Relaxed structures from a DFT study of an O vacancy in amorphous In-Ga-Zn oxide (In:Ga:Zn = 2:1:1)

They can include metastable forms and reference structures, such as a clean host or a free molecule. Learned potentials proposed many of the starting structures, and made any amorphous part.

A periodic cell (Ga18In36O98Zn18, charge +2), relaxed in r2SCAN:
170
Lattice="13.0015 0 0 0 13.0015 0 0 0 13.0015" pbc="T T T"
O 0.487 0.504 0.062
In 2.813 3.725 0.13
O 12.227 6.351 0.082
O 7.786 6.316 0.339
Zn 7.423 2.837 0.412
Ga 2.154 12.712 0.46
In 9.453 12.774 0.526
In 1.181 6.643 0.645
Ga 7.779 8.144 0.602
O 9.578 8.696 0.625
O 11.172 11.515 0.563
O 6.696 0.939 0.658
In 3.955 8.731 0.82
Ga 9.23 5.344 0.883
O 4.99 10.698 0.932
O 5.868 3.901 1.024
O 5.381 7.271 0.985
Zn 4.791 1.496 1.092
O 2.973 5.639 1.073
O 11.757 3.501 1.204
O 1.942 8.511 1.185
Ga 10.211 2.55 1.408
O 1.094 11.38 1.481
O 8.753 3.701 1.696
O 12.114 8.735 1.699
In 12.443 12.766 1.84
O 3.315 0.039 1.881
Ga 0.747 9.628 1.967
In 10.358 10.003 2.05
O 10.513 0.849 2.132
Zn 6.884 10.713 2.075
O 8.727 11.499 2.054
O 2.241 3.287 2.212
O 7.258 8.836 2.291
O 10.082 5.976 2.388
Zn 6.792 0.687 2.717
In 0.14 3.549 2.745
O 0.839 5.686 2.71
Ga 2.754 5.052 2.835
Zn 2.401 1.473 2.945
Zn 11.335 7.35 2.913
In 4.158 11.402 2.889
O 0.328 1.336 3.013
O 5.369 2.023 2.956
In 6.019 4.047 3.077
In 5.659 7.523 3.088
O 4.144 9.132 3.067
O 11.46 11.414 3.371
O 6.116 11.936 3.398
O 4.515 5.59 3.49
O 7.296 5.631 3.652
Ga 9.103 5.244 3.764
O 10.022 8.732 3.773
O 0.827 9.475 3.826
In 9.62 12.494 3.895
O 8.141 1.031 4.041
O 9.817 3.666 4.398
Zn 8.238 9.277 4.454
O 3.173 1.064 4.594
O 2.275 4.617 4.67
O 11.914 6.634 4.741
Ga 12.63 10.633 4.665
O 3.2 11.312 4.704
In 0.934 6.363 4.791
Zn 4.904 1.764 4.921
O 12.721 3.468 4.852
O 6.55 8.103 4.941
In 2.775 9.309 4.855
In 12.55 1.15 5.01
Ga 9.144 2.127 5.145
O 8.5 11.159 5.056
O 0.49 12.2 5.086
O 5.72 3.611 5.221
O 2.74 7.255 5.151
O 10.548 0.897 5.252
Zn 11.255 4.695 5.385
O 9.414 6.155 5.446
Zn 6.81 12.101 5.4
Zn 7.462 6.501 5.52
Ga 2.258 12.758 5.482
In 4.145 5.039 5.589
In 10.568 8.033 5.783
O 5.784 0.552 6.145
O 11.75 9.808 6.05
O 1.163 1.431 6.254
In 1.341 3.552 6.409
O 8.643 8.729 6.507
O 4.101 9.164 6.687
O 8.346 2.446 6.796
O 3.419 3.408 6.78
Zn 6.808 3.594 6.808
In 6.139 8.948 6.848
O 1.552 9.348 6.802
O 1.105 5.835 6.944
O 7.35 5.465 7.156
O 6.791 10.897 7.173
O 11.218 4.674 7.315
O 4.561 6.188 7.256
In 2.798 7.411 7.31
O 2.718 12.466 7.307
In 8.998 10.5 7.499
In 12.915 10.258 7.846
In 4.773 0.125 7.861
In 9.332 5.619 7.866
O 10.681 7.286 7.891
In 2.992 10.427 8.027
O 9.546 12.383 7.98
O 12.652 12.426 8.019
In 1.222 0.795 8.277
O 0.444 2.875 8.323
In 12.567 6.16 8.302
In 8.415 1.075 8.36
Ga 3.893 3.393 8.518
O 10.943 10.234 8.738
O 5.755 3.762 8.792
In 6.072 6.113 8.791
O 6.152 8.261 8.82
O 3.626 1.572 8.924
In 11.43 3.283 8.947
O 6.668 0.038 8.991
O 4.619 11.277 8.965
Ga 11.103 12.613 8.982
O 10.45 1.439 9.113
O 12.858 8.09 9.123
Ga 6.476 11.155 9.114
O 2.71 4.503 9.33
O 3.012 7.834 9.342
O 9.524 4.152 9.434
Ga 11.033 8.505 9.35
O 1.425 10.488 9.406
O 8.013 10.168 9.522
O 8.082 6.352 9.685
O 12.428 4.92 9.967
Zn 1.114 3.675 10.068
Zn 8.014 8.228 10.245
O 7.952 1.941 10.292
Zn 4.812 8.452 10.258
O 1.35 1.267 10.368
Ga 6.4 3.055 10.408
In 1.367 8.762 10.568
In 3.213 5.963 10.703
O 5.272 6.568 10.74
Ga 8.751 5.054 10.845
O 10.062 8.045 10.784
O 11.747 12.648 10.787
In 3.393 1.099 10.987
Zn 9.826 1.967 11.007
O 5.388 1.741 11.178
O 11.734 2.526 11.236
O 6.085 11.459 11.197
In 6.926 0.368 11.445
Ga 12.843 1.046 11.424
Zn 7.953 10.53 11.54
O 7.217 4.221 11.579
O 1.809 7.071 11.684
O 3.902 9.33 11.721
O 8.678 12.249 11.721
O 4.202 4.43 11.774
O 12.684 9.389 11.758
Zn 12.039 11.119 11.852
O 1.118 4.022 12.005
O 7.243 8.853 11.989
O 3.169 12.208 11.969
Ga 4.572 11.008 12.1
In 12.072 4.467 12.158
O 9.967 4.977 12.226
In 11.247 8.081 12.542
In 5.764 5.572 12.711
O 9.326 1.828 12.886
O 3.204 1.7 12.974

A periodic cell (Ga18In36O98Zn18, charge +2), relaxed in HSE06:
170
Lattice="13.0015 0 0 0 13.0015 0 0 0 13.0015" pbc="T T T"
O 0.489 0.524 0.058
In 2.802 3.764 0.139
O 12.245 6.354 0.071
Zn 7.399 2.884 0.419
O 7.792 6.337 0.383
Ga 2.143 12.702 0.434
In 9.551 12.752 0.442
O 11.239 11.499 0.535
O 6.652 1.022 0.63
In 1.181 6.63 0.645
Ga 7.796 8.165 0.675
In 3.9 8.696 0.721
O 9.6 8.692 0.673
O 4.52 10.688 0.801
Ga 9.226 5.338 0.905
O 5.35 7.296 0.991
Zn 4.749 1.508 1.103
O 5.898 3.986 1.055
O 2.958 5.654 1.107
O 11.768 3.504 1.191
O 1.924 8.487 1.19
Ga 10.233 2.533 1.354
O 1.089 11.379 1.447
O 8.783 3.672 1.659
O 12.133 8.728 1.698
O 3.281 0.082 1.849
In 12.466 12.77 1.829
Ga 0.76 9.633 1.961
O 8.872 11.528 1.998
O 10.554 0.845 2.089
In 10.42 10.004 2.066
O 2.232 3.307 2.214
O 7.238 8.838 2.337
O 10.087 5.955 2.411
Zn 6.777 0.746 2.683
In 0.142 3.555 2.727
O 0.827 5.679 2.727
Zn 7.237 10.722 2.683
In 4.132 11.371 2.772
Zn 2.384 1.482 2.936
Ga 2.753 5.061 2.852
Zn 11.337 7.338 2.936
O 0.315 1.342 3.005
O 5.353 2.074 2.95
In 6.007 4.081 3.093
In 5.611 7.588 3.101
O 4.141 9.131 3.089
O 6.016 12.032 3.311
O 11.482 11.427 3.375
O 4.521 5.62 3.517
O 7.326 5.591 3.69
Ga 9.129 5.257 3.811
O 10.098 8.732 3.799
O 0.83 9.512 3.812
In 9.64 12.529 3.816
O 8.16 1.043 3.995
O 9.805 3.673 4.458
O 3.126 1.126 4.611
Zn 8.337 9.154 4.587
O 8.257 11.119 4.625
O 3.184 11.338 4.61
O 2.296 4.628 4.676
Ga 12.647 10.654 4.675
O 12.734 3.468 4.827
In 0.942 6.34 4.794
O 11.933 6.623 4.772
In 2.769 9.341 4.825
Zn 4.889 1.758 4.898
In 12.55 1.156 4.986
O 6.582 8.074 4.991
Ga 9.139 2.109 5.143
O 2.695 7.297 5.148
O 0.493 12.222 5.091
O 10.548 0.874 5.222
O 5.721 3.606 5.237
Zn 11.275 4.674 5.405
Zn 6.769 12.099 5.401
Ga 2.269 12.758 5.446
O 9.419 6.195 5.473
Zn 7.438 6.429 5.535
In 4.155 5.014 5.597
In 10.654 8.029 5.827
O 5.732 0.518 6.131
O 11.794 9.82 6.068
O 1.121 1.446 6.258
In 1.343 3.543 6.395
O 8.791 8.803 6.536
O 4.082 9.203 6.648
O 8.314 2.356 6.79
O 3.404 3.417 6.79
Zn 6.816 3.562 6.827
In 6.101 8.993 6.821
O 1.548 9.38 6.79
O 1.114 5.8 6.928
O 7.386 5.425 7.189
O 4.576 6.191 7.223
O 6.901 10.873 7.175
O 11.213 4.659 7.328
In 2.816 7.424 7.268
O 2.709 12.482 7.281
In 9.054 10.385 7.788
In 4.755 0.132 7.862
In 9.358 5.623 7.886
O 10.73 7.249 7.929
In 12.919 10.256 7.863
In 2.962 10.454 7.984
O 9.565 12.322 8.07
O 12.671 12.417 8.062
In 1.217 0.82 8.257
O 0.434 2.892 8.307
In 12.61 6.113 8.298
In 8.415 1.022 8.37
Ga 3.898 3.383 8.514
O 6.124 8.253 8.738
O 5.754 3.751 8.782
In 6.093 6.129 8.765
O 10.988 10.135 8.808
O 3.608 1.562 8.906
O 4.627 11.249 8.883
O 6.652 0.023 8.956
In 11.441 3.29 8.95
Ga 11.134 12.679 9.003
O 10.448 1.46 9.081
O 12.924 8.012 9.14
Ga 6.465 11.16 9.102
O 2.99 7.753 9.294
O 2.735 4.448 9.39
Ga 11.129 8.415 9.419
O 1.438 10.444 9.395
O 9.535 4.153 9.454
O 7.944 10.129 9.617
O 8.098 6.363 9.698
O 12.436 4.91 9.97
Zn 1.11 3.652 10.085
Zn 4.782 8.426 10.155
O 1.322 1.326 10.346
O 7.936 1.908 10.28
Ga 6.418 3.053 10.389
Zn 8.096 8.186 10.397
In 1.419 8.728 10.564
In 3.239 5.954 10.69
O 5.29 6.563 10.696
O 10.112 7.989 10.828
O 11.749 12.668 10.803
Ga 8.758 5.058 10.855
In 3.361 1.169 10.976
Zn 9.804 2.02 10.979
O 5.37 1.753 11.117
O 11.727 2.542 11.221
O 5.973 11.493 11.201
Ga 12.841 1.074 11.431
In 6.871 0.382 11.497
O 7.223 4.216 11.572
O 3.809 9.306 11.569
Zn 7.777 10.547 11.629
O 1.873 7.068 11.708
O 12.687 9.355 11.705
O 4.209 4.492 11.833
Zn 12.097 11.105 11.819
O 8.576 12.231 11.754
O 3.047 12.271 11.86
O 1.104 4.03 12.028
Ga 4.388 11.008 11.977
O 7.238 8.822 12.056
In 12.069 4.476 12.157
O 9.964 4.986 12.242
In 11.271 8.093 12.589
In 5.779 5.613 12.724
O 3.212 1.762 12.944
O 9.37 1.785 12.853

A periodic cell (Ga18In36O98Zn18), relaxed in r2SCAN:
170
Lattice="13.0015 0 0 0 13.0015 0 0 0 13.0015" pbc="T T T"
O 0.471 0.507 0.023
O 3.186 1.693 0.067
Zn 7.259 2.8 0.148
O 12.054 6.336 0.094
In 2.783 3.683 0.279
O 0.747 4.168 0.334
O 7.853 6.29 0.437
Ga 2.141 12.687 0.412
In 9.495 12.675 0.426
O 11.214 11.451 0.522
O 6.619 0.911 0.564
In 1.089 6.417 0.627
O 9.523 8.783 0.63
Ga 7.763 8.14 0.705
O 5.68 3.956 0.82
In 3.838 8.567 0.787
O 4.449 10.587 0.829
Ga 9.249 5.205 0.952
O 3.137 5.629 0.994
O 5.486 7.36 1.029
Zn 4.743 1.287 1.127
O 1.839 8.334 1.153
O 11.36 3.596 1.349
O 1.071 11.32 1.331
Ga 9.986 2.439 1.492
O 8.465 3.607 1.676
O 12.076 8.692 1.664
Ga 0.723 9.579 1.849
In 12.464 12.727 1.803
O 3.268 12.974 1.885
O 10.539 0.763 2.074
In 10.405 9.975 2.115
O 8.855 11.504 2.05
O 2.446 3.313 2.42
In 0.185 3.603 2.424
O 10.029 5.978 2.419
O 7.303 8.8 2.422
Zn 6.913 0.659 2.609
O 0.965 5.73 2.725
O 0.39 1.393 2.818
O 5.494 2.02 2.817
Ga 2.86 5.115 2.85
Zn 7.26 10.667 2.751
In 4.144 11.259 2.805
In 6.221 4.011 2.871
Zn 11.348 7.304 2.91
Zn 2.42 1.433 2.979
In 5.702 7.524 3.15
O 4.101 8.957 3.119
O 6.042 12 3.305
O 4.668 5.573 3.433
O 11.53 11.402 3.39
O 7.356 5.603 3.706
O 0.809 9.572 3.695
O 8.32 1.115 3.848
O 10.063 8.668 3.807
Ga 9.174 5.304 3.89
In 9.7 12.484 3.857
O 9.981 3.716 4.351
O 3.306 0.959 4.567
Zn 5.083 1.615 4.715
O 12.913 3.471 4.671
O 11.976 6.6 4.716
In 1.098 6.75 4.69
Zn 8.323 9.105 4.682
Ga 12.789 10.711 4.735
O 3.379 11.142 4.723
O 8.291 11.085 4.703
O 2.472 4.962 4.766
In 2.634 9.166 4.825
In 12.726 1.239 4.858
O 0.671 12.326 4.871
Ga 9.351 2.123 5.035
O 5.946 3.456 5.043
O 10.729 0.868 5.131
O 6.563 8.015 5.085
Zn 11.502 4.671 5.319
In 4.449 4.841 5.487
Zn 6.702 11.876 5.472
Ga 2.45 12.613 5.469
O 9.395 6.179 5.559
Zn 7.396 6.354 5.63
In 10.719 8.015 5.821
O 5.893 0.47 6.039
O 11.772 9.866 6.033
O 1.277 1.499 6.2
In 1.456 3.632 6.242
O 1.429 10.173 6.458
O 8.874 8.751 6.562
O 8.67 2.372 6.694
Zn 6.984 3.322 6.674
O 3.554 3.374 6.712
O 3.712 8.76 6.697
O 1.052 5.908 6.814
In 5.778 8.722 6.919
O 4.776 6.191 7.028
O 6.673 10.617 7.123
O 7.378 5.23 7.217
O 11.318 4.603 7.279
O 2.992 12.56 7.345
In 2.84 6.873 7.507
In 4.933 0.666 7.833
In 9.399 5.513 7.791
In 8.961 10.358 7.785
In 12.868 10.374 7.845
O 10.753 7.177 7.937
In 2.934 10.447 7.915
O 12.65 12.527 8.029
O 9.448 12.323 8.053
In 1.312 0.879 8.198
O 6.404 2.297 8.232
O 0.524 2.96 8.225
In 8.269 1.055 8.314
In 12.629 6.052 8.342
Ga 3.776 3.592 8.5
O 2.572 4.978 8.832
O 6.114 8.013 8.835
O 10.954 10.146 8.796
O 3.445 1.774 8.895
In 11.498 3.217 8.934
In 6.126 5.972 8.868
Ga 11.065 12.692 8.945
O 6.475 12.759 8.985
O 10.426 1.449 9.075
O 12.936 7.972 9.142
O 4.583 10.292 9.124
Ga 6.285 10.935 9.073
O 1.403 10.37 9.338
O 9.603 4.111 9.411
O 2.973 7.689 9.382
Ga 11.135 8.404 9.378
O 5.205 4.224 9.456
O 7.861 10.026 9.592
O 8.079 6.262 9.747
Zn 1.236 3.708 9.923
Ga 6.398 2.877 10.09
O 12.564 4.792 10.069
Zn 4.661 8.495 10.148
O 1.237 1.301 10.311
O 7.967 1.699 10.346
Zn 8.081 8.116 10.354
In 1.424 8.695 10.624
In 3.13 5.86 10.68
Ga 8.725 4.9 10.823
O 10.084 7.999 10.78
O 11.65 12.618 10.778
In 3.269 1.407 11.011
Zn 9.8 1.897 11.01
O 5.08 6.499 11.017
O 5.338 1.699 11.058
O 2.768 3.743 11.159
O 11.709 2.49 11.269
O 5.872 11.331 11.26
In 6.772 0.227 11.433
Ga 12.791 0.984 11.394
O 7.173 4.048 11.455
O 1.628 6.846 11.643
Zn 7.686 10.419 11.64
O 3.561 9.215 11.673
O 12.676 9.34 11.713
Zn 12.039 11.068 11.792
O 8.509 12.082 11.762
O 3.046 12.323 11.827
O 7.178 8.674 12.036
Ga 4.243 10.927 11.996
In 11.957 4.392 12.265
O 9.863 4.808 12.25
In 11.2 8.105 12.578
In 5.911 5.716 12.754
O 9.267 1.732 12.89

A periodic cell (Ga18In36O98Zn18), relaxed in HSE06:
170
Lattice="13.0015 0 0 0 13.0015 0 0 0 13.0015" pbc="T T T"
O 0.473 0.518 0.022
O 3.204 1.707 0.053
O 12.084 6.345 0.076
Zn 7.25 2.834 0.161
In 2.735 3.667 0.27
O 0.73 4.174 0.33
In 9.515 12.65 0.412
Ga 2.132 12.679 0.412
O 7.83 6.3 0.475
O 11.227 11.446 0.514
O 6.616 0.951 0.568
In 1.103 6.411 0.631
Ga 7.813 8.149 0.723
O 9.571 8.75 0.654
In 3.815 8.598 0.773
O 4.383 10.607 0.832
O 5.719 3.999 0.854
Ga 9.228 5.204 0.956
O 3.13 5.584 0.992
Zn 4.735 1.302 1.14
O 5.415 7.369 1.053
O 1.839 8.328 1.167
O 11.383 3.578 1.342
O 1.051 11.323 1.307
Ga 10.01 2.422 1.447
O 8.506 3.583 1.641
O 12.089 8.694 1.675
Ga 0.729 9.584 1.849
In 12.459 12.733 1.791
O 3.25 12.981 1.884
O 8.883 11.485 2.034
O 10.541 0.751 2.058
In 10.429 9.971 2.118
O 2.42 3.301 2.414
In 0.184 3.603 2.426
O 10.033 5.953 2.422
O 7.283 8.806 2.406
Zn 6.899 0.681 2.62
O 0.971 5.724 2.721
Zn 7.277 10.681 2.742
O 0.365 1.385 2.823
O 5.478 2.035 2.835
Ga 2.852 5.099 2.843
In 4.133 11.269 2.807
In 6.177 4.024 2.905
Zn 11.336 7.299 2.915
Zn 2.392 1.421 2.988
In 5.667 7.566 3.147
O 4.092 8.987 3.135
O 6.028 12.001 3.267
O 4.657 5.59 3.447
O 11.527 11.411 3.38
O 7.375 5.542 3.721
O 0.827 9.626 3.684
O 8.332 1.108 3.834
O 10.072 8.675 3.809
In 9.698 12.487 3.83
Ga 9.188 5.28 3.896
O 9.982 3.706 4.392
O 3.256 0.963 4.591
Zn 5.037 1.62 4.73
O 12.915 3.474 4.662
O 11.993 6.607 4.725
In 1.117 6.742 4.693
Zn 8.339 9.123 4.707
Ga 12.783 10.732 4.716
O 3.373 11.141 4.715
O 8.271 11.098 4.662
O 2.462 4.943 4.754
In 2.613 9.172 4.834
In 12.72 1.246 4.857
O 0.657 12.342 4.898
Ga 9.352 2.102 5.036
O 10.731 0.854 5.112
O 5.903 3.464 5.07
O 6.571 7.995 5.075
Zn 11.512 4.672 5.325
In 4.418 4.85 5.494
Zn 6.676 11.863 5.463
Ga 2.442 12.584 5.48
O 9.406 6.186 5.553
Zn 7.404 6.326 5.61
In 10.741 8.019 5.814
O 5.844 0.447 6.03
O 11.807 9.858 6.021
O 1.229 1.53 6.221
In 1.447 3.634 6.243
O 1.451 10.219 6.464
O 8.927 8.785 6.562
O 8.634 2.312 6.68
Zn 6.979 3.319 6.683
O 3.524 3.404 6.728
O 3.687 8.758 6.709
O 1.072 5.892 6.827
In 5.742 8.675 6.888
O 4.771 6.2 7.012
O 6.646 10.561 7.074
O 7.399 5.233 7.227
O 11.323 4.598 7.285
O 2.979 12.57 7.355
In 2.845 6.866 7.525
In 4.928 0.667 7.836
In 9.415 5.518 7.781
In 9.014 10.337 7.831
In 12.879 10.412 7.821
O 10.77 7.165 7.93
In 2.935 10.456 7.927
O 12.658 12.54 8.046
O 9.46 12.307 8.093
In 1.313 0.903 8.198
O 6.397 2.279 8.23
O 0.521 2.974 8.247
In 8.252 1.025 8.31
In 12.637 6.028 8.332
Ga 3.781 3.6 8.51
O 6.067 7.999 8.804
O 10.991 10.109 8.781
O 3.454 1.782 8.895
O 2.595 4.992 8.856
In 6.146 5.976 8.876
O 6.476 12.729 8.925
In 11.503 3.232 8.952
Ga 6.29 10.912 8.972
Ga 11.078 12.727 8.95
O 10.431 1.469 9.062
O 4.581 10.321 9.129
O 12.952 7.908 9.167
O 1.393 10.331 9.319
O 9.615 4.139 9.404
O 5.234 4.225 9.429
O 2.972 7.681 9.39
Ga 11.172 8.377 9.373
O 7.839 10.007 9.571
O 8.073 6.271 9.769
Zn 1.24 3.736 9.926
Ga 6.402 2.862 10.082
O 12.562 4.804 10.071
Zn 4.647 8.51 10.13
O 1.252 1.281 10.308
O 7.963 1.665 10.326
Zn 8.136 8.107 10.411
In 1.417 8.672 10.613
In 3.146 5.863 10.697
Ga 8.723 4.893 10.82
O 10.123 8.011 10.784
O 11.661 12.634 10.777
In 3.273 1.408 11.008
O 5.338 1.678 11.032
Zn 9.805 1.866 10.991
O 5.086 6.475 11.041
O 2.768 3.748 11.162
O 11.723 2.505 11.259
O 5.851 11.378 11.298
Ga 12.803 1 11.392
O 7.192 4.015 11.441
In 6.777 0.242 11.469
Zn 7.614 10.436 11.605
O 1.673 6.861 11.669
O 3.571 9.231 11.668
O 12.689 9.342 11.704
Zn 12.061 11.077 11.791
O 8.487 12.076 11.783
O 3.025 12.336 11.825
Ga 4.225 10.948 11.993
O 7.214 8.675 12.063
In 11.946 4.401 12.272
O 9.861 4.847 12.253
In 11.234 8.107 12.577
In 5.886 5.753 12.799
O 9.315 1.685 12.862

A periodic cell (Ga18In36O98Zn18), relaxed in r2SCAN:
170
Lattice="13.0015 0 0 0 13.0015 0 0 0 13.0015" pbc="T T T"
O 0.468 0.47 0.064
O 3.167 1.667 0.069
O 12.088 6.348 0.07
Zn 7.257 2.837 0.167
In 2.736 3.665 0.198
O 0.72 4.178 0.305
O 7.808 6.283 0.447
Ga 2.158 12.67 0.427
In 9.53 12.666 0.469
O 6.598 0.963 0.622
In 1.13 6.422 0.584
O 11.244 11.435 0.573
Ga 7.8 8.131 0.724
In 3.85 8.608 0.732
O 9.566 8.755 0.69
O 4.444 10.624 0.727
O 5.674 3.949 0.851
Ga 9.223 5.206 0.946
O 3.161 5.581 0.92
O 5.436 7.355 1.043
Zn 4.727 1.376 1.143
O 1.871 8.323 1.155
O 11.324 3.607 1.294
O 1.116 11.301 1.393
Ga 9.973 2.438 1.499
O 8.455 3.609 1.684
O 12.124 8.686 1.733
Ga 0.78 9.553 1.923
In 12.482 12.698 1.857
O 3.263 12.998 1.936
O 10.536 0.767 2.108
O 8.91 11.478 2.094
In 10.458 9.967 2.164
O 2.429 3.271 2.333
In 0.15 3.589 2.35
O 10.005 5.987 2.408
O 7.294 8.796 2.421
Zn 6.866 0.705 2.654
O 1.065 5.724 2.704
In 4.22 11.261 2.7
Ga 2.888 5.058 2.784
Zn 7.302 10.66 2.769
O 0.359 1.364 2.851
Zn 2.373 1.421 2.948
O 5.398 2.028 2.898
In 6.186 4.029 2.905
Zn 11.339 7.294 2.919
In 5.671 7.54 3.149
O 4.158 9.073 3.071
O 6.075 12.001 3.283
O 4.618 5.569 3.43
O 11.59 11.392 3.466
O 7.323 5.65 3.688
O 10.059 8.666 3.842
O 0.931 9.576 3.773
O 8.279 1.075 3.895
Ga 9.144 5.335 3.884
In 9.712 12.475 3.892
O 9.886 3.719 4.355
O 12.829 3.588 4.478
O 3.47 11.285 4.645
O 11.912 6.564 4.692
Zn 8.321 9.102 4.688
O 8.274 11.093 4.744
O 2.981 1.24 4.799
Zn 4.939 1.755 4.796
O 2.449 4.577 4.755
In 0.965 6.197 4.792
In 2.795 9.285 4.824
Ga 12.874 10.701 4.821
In 12.683 1.343 4.913
Ga 9.295 2.121 5.046
O 0.649 12.412 5.045
O 10.701 0.893 5.139
O 5.917 3.552 5.056
O 2.736 7.242 5.098
O 6.558 8.024 5.076
Zn 11.425 4.593 5.348
In 4.37 4.953 5.516
Zn 6.678 11.93 5.462
Ga 2.459 12.546 5.465
O 9.362 6.188 5.567
Zn 7.36 6.341 5.628
In 10.707 7.992 5.847
In 1.795 2.89 5.889
O 5.689 0.446 5.986
O 11.82 9.803 6.064
O 1.481 10.205 6.443
O 8.835 8.756 6.585
O 8.639 2.385 6.711
O 3.762 3.223 6.7
Zn 6.958 3.365 6.682
O 3.891 9.058 6.742
O 0.924 6.392 6.887
In 5.917 8.767 6.938
O 4.762 6.235 7.087
O 7.357 5.257 7.238
O 6.687 10.698 7.179
O 11.302 4.615 7.29
In 2.843 7.138 7.29
O 2.877 12.641 7.336
In 9.377 5.518 7.812
In 8.912 10.392 7.782
In 4.963 0.75 7.864
In 12.884 10.261 7.877
O 10.711 7.191 7.974
In 2.967 10.528 7.97
O 9.427 12.342 8.041
O 12.616 12.431 8.036
O 0.471 2.67 8.154
In 1.246 0.718 8.33
O 6.428 2.337 8.254
In 8.291 1.09 8.363
In 12.619 6.102 8.392
Ga 3.737 3.583 8.485
O 2.46 4.887 8.73
O 10.912 10.196 8.805
O 3.438 1.754 8.922
In 11.477 3.172 8.871
In 6.084 5.995 8.883
O 6.121 8.056 8.875
Ga 11.038 12.612 8.977
O 6.485 12.813 8.993
O 10.423 1.403 9.118
Ga 6.28 10.995 9.149
O 12.858 8.073 9.189
O 2.945 7.698 9.288
O 4.545 10.427 9.29
O 9.59 4.099 9.418
Ga 11.046 8.448 9.397
O 1.416 10.401 9.351
O 5.156 4.232 9.459
O 7.855 10.056 9.624
Zn 1.219 3.595 9.79
O 8.058 6.273 9.752
O 12.57 4.726 10.003
Ga 6.375 2.905 10.112
Zn 4.611 8.488 10.108
O 1.239 1.241 10.381
O 7.964 1.734 10.389
Zn 8.028 8.129 10.37
In 3.08 5.826 10.53
In 1.423 8.698 10.622
Ga 8.701 4.905 10.82
O 10.046 8.046 10.829
O 11.659 12.594 10.808
In 3.282 1.393 11.019
Zn 9.806 1.9 11.038
O 5.017 6.495 11
O 5.343 1.716 11.094
O 2.731 3.708 11.096
O 11.704 2.48 11.299
O 5.919 11.385 11.286
Ga 12.772 0.977 11.448
In 6.803 0.276 11.51
O 7.142 4.076 11.469
O 1.636 6.827 11.583
O 3.531 9.214 11.635
Zn 7.709 10.436 11.671
O 12.733 9.352 11.795
Zn 12.089 11.074 11.846
O 8.528 12.1 11.81
O 3.026 12.319 11.815
Ga 4.24 10.934 11.877
O 7.188 8.699 12.079
In 11.94 4.407 12.224
O 9.849 4.847 12.238
In 11.223 8.12 12.594
In 5.835 5.721 12.765
O 9.253 1.715 12.911
